Relaxed structures: I4/mmm TiAl3(112) on P63/mmc Ru(10-11)

2 cells of TiAl3(112) on 4 of Ru(10-11), with [1-10] along [1-210]; the film is strained by +0.0% and −3.7% in the plane and +0.7% along its normal. The learned potential PET-MAD placed the film on the substrate, for up to three pairs of terminations. DFT then relaxed up to 6 Å on each side of the interface, with the rest of the substrate held and the rest of the film rigid, and the same atoms of each slab alone.

The interface (36 Al, 48 Ru and 12 Ti atoms), relaxed in r2SCAN+rVV10:
96
Lattice="-5.3983 0 0 0 -9.7305 0 0 0 38.4" pbc="T T F"
Ru -2.7 -5.038 7.254
Ru -0.001 -5.038 7.254
Ru -4.05 -0.173 7.254
Ru -1.351 -0.173 7.254
Ru -4.049 -7.259 7.538
Ru -1.35 -7.259 7.538
Ru -2.699 -2.393 7.538
Ru 0 -2.393 7.538
Ru -2.701 -8.813 9.21
Ru -0.002 -8.813 9.21
Ru -4.051 -3.947 9.21
Ru -1.352 -3.947 9.21
Ru -2.7 -6.187 9.514
Ru 0 -6.187 9.514
Ru -4.049 -1.321 9.514
Ru -1.35 -1.321 9.514
Ru -4.049 -7.674 11.264
Ru -1.35 -7.674 11.264
Ru -2.7 -2.808 11.264
Ru -0.001 -2.808 11.264
Ru -4.049 -5.054 11.6
Ru -1.35 -5.054 11.6
Ru -2.7 -0.189 11.6
Ru 0 -0.189 11.6
Ru -2.703 -6.543 13.297
Ru 0.001 -6.548 13.305
Ru -4.051 -1.683 13.305
Ru -1.347 -1.678 13.297
Ru -4.041 -8.787 13.637
Ru -1.344 -8.781 13.628
Ru -2.706 -3.916 13.628
Ru -0.009 -3.922 13.637
Ru -4.064 -5.396 15.33
Ru -1.366 -5.383 15.333
Ru -5.386 -0.531 15.33
Ru -2.685 -0.518 15.333
Ru -0.019 -7.659 15.721
Ru -2.708 -7.65 15.714
Ru -4.032 -2.794 15.722
Ru -1.344 -2.784 15.714
Ru -4.008 -9.169 17.365
Ru -1.346 -9.186 17.411
Ru -2.705 -4.321 17.412
Ru -0.043 -4.303 17.365
Ru -4.063 -6.551 17.698
Ru -1.366 -6.585 17.732
Ru -5.386 -1.685 17.698
Ru -2.685 -1.719 17.732
Al -5.096 -8.056 19.392
Al -4.354 -3.191 19.392
Ti -2.374 -8.016 19.514
Ti -1.678 -3.151 19.514
Al -3.073 -5.476 19.71
Al -0.321 -5.492 19.681
Al -3.731 -0.626 19.681
Al -0.979 -0.61 19.709
Ti -4.779 -9.319 21.917
Al -3.437 -6.898 21.937
Ti -4.673 -4.453 21.917
Al -0.619 -2.032 21.937
Al -2.092 -9.301 21.966
Al -0.707 -6.889 21.952
Al -1.962 -4.435 21.966
Al -3.348 -2.024 21.952
Al -3.367 -8.292 24.239
Al -0.682 -8.29 24.24
Al -4.729 -5.858 24.237
Ti -2.028 -5.857 24.239
Al -3.367 -3.427 24.239
Al -0.682 -3.425 24.24
Al -4.729 -0.993 24.237
Ti -2.028 -0.992 24.239
Al -3.382 -9.677 26.537
Al -0.668 -9.678 26.535
Ti -4.727 -7.243 26.536
Al -2.03 -7.244 26.534
Al -3.382 -4.811 26.537
Al -0.668 -4.813 26.535
Ti -4.727 -2.378 26.536
Al -2.03 -2.379 26.534
Ti -2.026 -8.662 28.835
Al -4.726 -8.638 28.801
Al -3.368 -6.223 28.835
Al -0.684 -6.223 28.837
Al -4.726 -3.773 28.801
Ti -2.026 -3.797 28.835
Al -3.368 -1.358 28.835
Al -0.684 -1.358 28.837
Al -3.407 -7.665 31.128
Al -0.648 -7.669 31.124
Ti -4.726 -5.18 31.076
Al -3.407 -2.799 31.128
Al -0.648 -2.804 31.124
Ti -4.726 -0.314 31.076
Al -2.026 -5.3 31.196
Al -2.026 -0.434 31.196

The strained slab of I4/mmm TiAl3(112) alone (36 Al and 12 Ti atoms), relaxed in r2SCAN+rVV10:
48
Lattice="-5.3983 0 0 0 -9.7305 0 0 0 25.6" pbc="T T F"
Al -4.731 -7.832 6.934
Al -4.73 -2.967 6.935
Al -3.345 -5.471 7.046
Al -0.718 -5.471 7.045
Al -3.344 -0.606 7.046
Al -0.718 -0.606 7.046
Ti -2.031 -7.943 7.114
Ti -2.031 -3.078 7.114
Ti -4.731 -9.323 9.323
Al -3.387 -6.895 9.333
Al -0.677 -6.895 9.333
Ti -4.731 -4.458 9.322
Al -3.387 -2.03 9.333
Al -0.677 -2.03 9.333
Al -2.031 -9.345 9.374
Al -2.031 -4.48 9.374
Al -4.734 -5.863 11.65
Al -4.734 -0.997 11.65
Al -3.372 -8.297 11.652
Al -0.687 -8.295 11.653
Ti -2.033 -5.862 11.652
Al -3.372 -3.432 11.652
Al -0.687 -3.43 11.653
Ti -2.033 -0.996 11.652
Al -3.386 -9.681 13.95
Al -0.673 -9.683 13.949
Ti -4.732 -7.248 13.949
Al -2.035 -7.249 13.947
Al -3.386 -4.816 13.95
Al -0.673 -4.818 13.949
Ti -4.732 -2.383 13.949
Al -2.035 -2.384 13.947
Ti -2.031 -8.667 16.249
Al -4.731 -8.643 16.214
Al -3.373 -6.228 16.248
Al -4.731 -3.777 16.214
Ti -2.031 -3.801 16.249
Al -3.373 -1.362 16.248
Al -0.689 -6.228 16.25
Al -0.689 -1.362 16.25
Al -3.412 -7.669 18.541
Al -0.653 -7.674 18.537
Ti -4.731 -5.184 18.489
Al -3.412 -2.804 18.541
Al -0.653 -2.808 18.537
Ti -4.731 -0.319 18.489
Al -2.03 -5.304 18.609
Al -2.03 -0.439 18.609
